Relaxed surfaces of Au2Ge5 (Pmma)

Miller indices refer to the conventional cell with roughly a = 4.0 Å, b = 4.0 Å, c = 18.2 Å. A slab's termination, or an adsorbate's site, needn't be the most stable one. Unless it was free, the lattice is the bulk crystal's, which may come from another functional.

A (001) slab (4 Au and 10 Ge atoms), relaxed in RPBE:
14
Lattice="4.0545 0 0 0 4.1229 0 0 0 31.6907" pbc="T T F"
Au 0 3.092 7.288
Au 2.027 1.031 7.652
Ge 0 1.031 9.2
Ge 0 3.092 10.705
Ge 2.027 3.092 12.194
Ge 2.027 1.031 13.647
Ge 0 1.031 15.121
Ge 0 3.092 16.569
Ge 2.027 3.092 18.043
Ge 2.027 1.031 19.497
Ge 0 1.031 20.985
Ge 0 3.092 22.491
Au 2.027 3.092 24.038
Au 0 1.031 24.403

A (001) slab with OH added as an adsorbate (8 Au, 20 Ge, 1 H and 1 O atoms), relaxed in RPBE with the first 22 atoms held:
30
Lattice="4.0545 4.1229 0 -4.0545 4.1229 0 0 0 31.6907" pbc="T T F"
Au 0 3.092 6.038
Au 0 7.215 6.038
Au -2.027 5.154 6.402
Au 2.027 5.154 6.402
Ge 0 1.031 7.95
Ge 0 5.154 7.95
Ge 0 3.092 9.455
Ge 0 7.215 9.455
Ge -2.027 3.092 10.944
Ge 2.027 3.092 10.944
Ge -2.027 5.154 12.397
Ge 2.027 5.154 12.397
Ge 0 1.031 13.871
Ge 0 5.154 13.871
Ge 0 3.092 15.319
Ge 0 7.215 15.319
Ge -2.027 3.092 16.793
Ge 2.027 3.092 16.793
Ge -2.027 5.154 18.247
Ge 2.027 5.154 18.247
Ge 0 1.031 19.735
Ge 0 5.154 19.735
Ge 0 3.086 21.191
Ge 0 7.221 21.281
Au -1.956 2.726 22.731
Au 1.956 2.726 22.731
Au 0 4.942 23.111
Au 0 0.415 23.412
O 0 1.965 24.84
H 0 1.564 25.729
